Relaxed structures: Fm-3m LuN(100) on Pnma Sr3GeO(010)

5 cells of LuN(100) on 1 of Sr3GeO(010), with [031] along [100]; the film is strained by −4.4% and −4.6% in the plane and +1.4% along its normal. The learned potential PET-MAD placed the film on the substrate, for up to three pairs of terminations. DFT then relaxed up to 6 Å on each side of the interface, with the rest of the substrate held and the rest of the film rigid, and the same atoms of each slab alone.

The interface (10 Ge, 50 Lu, 50 N, 10 O and 30 Sr atoms), relaxed in r2SCAN+rVV10:
150
Lattice="7.1166 0 0 0 7.1282 0 0 0 64" pbc="T T F"
O 3.639 3.915 7.596
Sr 5.51 5 7.795
Sr 2.041 5.384 7.838
Sr 3.467 2.792 9.624
Sr 7.018 0.613 9.9
Ge 3.856 6.902 9.91
Ge 0.242 3.669 9.95
Sr 5.536 5.107 12.046
Sr 2.006 5.509 12.032
O 0.027 0.052 12.368
O 3.579 3.509 12.44
Sr 5.129 1.579 12.726
Sr 1.606 1.997 12.73
Ge 3.441 0.027 14.924
Ge 6.999 3.537 14.924
Sr 3.603 3.969 14.924
Sr 0.045 6.723 14.924
Sr 5.167 1.61 17.146
Sr 1.608 1.954 17.146
O 0 0 17.441
O 3.558 3.564 17.441
Sr 5.508 5.174 17.736
Sr 1.95 5.518 17.736
Sr 7.072 0.405 19.958
Sr 3.513 3.159 19.958
Ge 0.117 3.591 19.958
Ge 3.675 7.101 19.958
Sr 5.508 5.174 22.181
Sr 1.95 5.518 22.181
O 0 0 22.475
O 3.558 3.564 22.475
Sr 5.167 1.61 22.77
Sr 1.608 1.954 22.77
Ge 3.441 0.027 24.992
Ge 6.999 3.537 24.992
Sr 3.603 3.969 24.992
Sr 0.045 6.723 24.992
Sr 5.139 1.599 27.175
Sr 1.616 1.978 27.162
O 0.013 0.049 27.55
O 3.563 3.52 27.478
Sr 5.506 5.117 27.836
Sr 1.98 5.497 27.855
Ge 0.248 3.671 29.93
Sr 6.99 0.609 29.982
Ge 3.865 6.925 29.963
Sr 3.388 2.824 30.29
Sr 5.567 4.857 32.091
Sr 2.131 5.609 32.059
O 3.545 3.84 32.457
Lu 3.397 3.705 34.578
N 5.548 4.482 34.844
N 2.665 5.896 34.807
Lu 6.256 2.322 34.933
N 6.958 0.18 34.971
Lu 1.977 0.917 34.967
N 4.116 1.616 35.047
N 1.262 3.044 35.028
Lu 4.807 6.633 34.992
Lu 0.552 5.17 35.081
Lu 6.952 0.203 37.343
N 1.971 0.889 37.294
Lu 4.101 1.647 37.3
N 6.247 2.334 37.293
Lu 1.289 3.039 37.312
Lu 5.499 4.449 37.312
N 0.549 5.183 37.308
Lu 2.699 5.87 37.33
N 4.815 6.596 37.279
N 3.403 3.769 37.431
N 6.955 0.19 39.724
Lu 1.973 0.903 39.724
N 4.108 1.615 39.724
Lu 6.243 2.328 39.724
N 1.262 3.041 39.724
Lu 3.397 3.754 39.724
N 5.532 4.467 39.724
Lu 0.55 5.179 39.724
N 2.685 5.892 39.724
Lu 4.82 6.605 39.724
Lu 6.955 0.19 42.115
N 1.973 0.903 42.115
Lu 4.108 1.615 42.115
N 6.243 2.328 42.115
Lu 1.262 3.041 42.115
N 3.397 3.754 42.115
Lu 5.532 4.467 42.115
N 0.55 5.179 42.115
Lu 2.685 5.892 42.115
N 4.82 6.605 42.115
N 6.955 0.19 44.505
Lu 1.973 0.903 44.505
N 4.108 1.615 44.505
Lu 6.243 2.328 44.505
N 1.262 3.041 44.505
Lu 3.397 3.754 44.505
N 5.532 4.467 44.505
Lu 0.55 5.179 44.505
N 2.685 5.892 44.505
Lu 4.82 6.605 44.505
Lu 6.955 0.19 46.896
N 1.973 0.903 46.896
Lu 4.108 1.615 46.896
N 6.243 2.328 46.896
Lu 1.262 3.041 46.896
N 3.397 3.754 46.896
Lu 5.532 4.467 46.896
N 0.55 5.179 46.896
Lu 2.685 5.892 46.896
N 4.82 6.605 46.896
N 6.955 0.19 49.286
Lu 1.973 0.903 49.286
N 4.108 1.615 49.286
Lu 6.243 2.328 49.286
N 1.262 3.041 49.286
Lu 3.397 3.754 49.286
N 5.532 4.467 49.286
Lu 0.55 5.179 49.286
N 2.685 5.892 49.286
Lu 4.82 6.605 49.286
Lu 6.955 0.19 51.677
N 1.973 0.903 51.677
Lu 4.108 1.615 51.677
N 6.243 2.328 51.677
Lu 1.262 3.041 51.677
N 3.397 3.754 51.677
Lu 5.532 4.467 51.677
N 0.55 5.179 51.677
Lu 2.685 5.892 51.677
N 4.82 6.605 51.677
N 6.957 0.188 54.064
Lu 1.974 0.904 54.051
N 4.11 1.614 54.064
Lu 6.244 2.33 54.051
N 1.263 3.04 54.064
Lu 3.397 3.755 54.051
N 5.533 4.465 54.064
Lu 0.55 5.181 54.051
N 2.687 5.891 54.064
Lu 4.82 6.607 54.051
Lu 6.957 0.19 56.404
N 1.977 0.901 56.383
Lu 4.11 1.616 56.404
N 6.247 2.327 56.383
Lu 1.263 3.041 56.404
N 3.4 3.752 56.383
Lu 5.533 4.467 56.404
N 0.553 5.178 56.383
Lu 2.687 5.893 56.404
N 4.823 6.604 56.383

The strained slab of Fm-3m LuN(100) alone (50 Lu and 50 N atoms), relaxed in r2SCAN+rVV10:
100
Lattice="7.1166 0 0 0 7.1282 0 0 0 34.56" pbc="T T F"
Lu 1.964 0.911 6.549
Lu 6.234 2.336 6.549
Lu 3.388 3.762 6.549
Lu 0.541 5.188 6.549
Lu 4.811 6.613 6.549
N 6.946 0.198 6.593
N 4.099 1.624 6.593
N 1.253 3.049 6.593
N 5.523 4.475 6.593
N 2.676 5.901 6.593
Lu 6.946 0.198 8.906
N 1.964 0.911 8.899
Lu 4.099 1.623 8.906
N 6.234 2.336 8.899
Lu 1.252 3.049 8.906
N 3.387 3.762 8.899
Lu 5.522 4.474 8.906
N 0.541 5.188 8.899
Lu 2.676 5.9 8.906
N 4.811 6.613 8.899
N 6.945 0.198 11.306
Lu 1.964 0.91 11.306
N 4.099 1.623 11.306
Lu 6.234 2.336 11.306
N 1.252 3.049 11.306
Lu 3.387 3.762 11.306
N 5.522 4.474 11.306
Lu 0.54 5.187 11.306
N 2.675 5.9 11.306
Lu 4.81 6.613 11.306
Lu 6.945 0.198 13.696
N 1.964 0.91 13.696
Lu 4.099 1.623 13.696
N 6.234 2.336 13.696
Lu 1.252 3.049 13.696
N 3.387 3.762 13.696
Lu 5.522 4.474 13.696
N 0.54 5.187 13.696
Lu 2.675 5.9 13.696
N 4.81 6.613 13.696
N 6.945 0.198 16.086
Lu 1.964 0.91 16.086
N 4.099 1.623 16.086
Lu 6.234 2.336 16.086
N 1.252 3.049 16.086
Lu 3.387 3.762 16.086
N 5.522 4.474 16.086
Lu 0.54 5.187 16.086
N 2.675 5.9 16.086
Lu 4.81 6.613 16.086
Lu 6.945 0.198 18.477
N 1.964 0.91 18.477
Lu 4.099 1.623 18.477
N 6.234 2.336 18.477
Lu 1.252 3.049 18.477
N 3.387 3.762 18.477
Lu 5.522 4.474 18.477
N 0.54 5.187 18.477
Lu 2.675 5.9 18.477
N 4.81 6.613 18.477
N 6.945 0.198 20.867
Lu 1.964 0.91 20.867
N 4.099 1.623 20.867
Lu 6.234 2.336 20.867
N 1.252 3.049 20.867
Lu 3.387 3.762 20.867
N 5.522 4.474 20.867
Lu 0.54 5.187 20.867
N 2.675 5.9 20.867
Lu 4.81 6.613 20.867
Lu 6.945 0.198 23.258
N 1.964 0.91 23.258
Lu 4.099 1.623 23.258
N 6.234 2.336 23.258
Lu 1.252 3.049 23.258
N 3.387 3.762 23.258
Lu 5.522 4.474 23.258
N 0.54 5.187 23.258
Lu 2.675 5.9 23.258
N 4.81 6.613 23.258
N 6.947 0.196 25.645
Lu 1.964 0.912 25.633
N 4.1 1.622 25.645
Lu 6.234 2.337 25.633
N 1.254 3.047 25.645
Lu 3.387 3.763 25.633
N 5.524 4.473 25.645
Lu 0.541 5.189 25.633
N 2.677 5.899 25.645
Lu 4.811 6.614 25.633
Lu 6.947 0.198 27.985
N 1.967 0.909 27.964
Lu 4.1 1.623 27.985
N 6.237 2.334 27.964
Lu 1.254 3.049 27.985
N 3.39 3.76 27.964
Lu 5.524 4.475 27.985
N 0.544 5.186 27.964
Lu 2.677 5.9 27.985
N 4.814 6.611 27.964
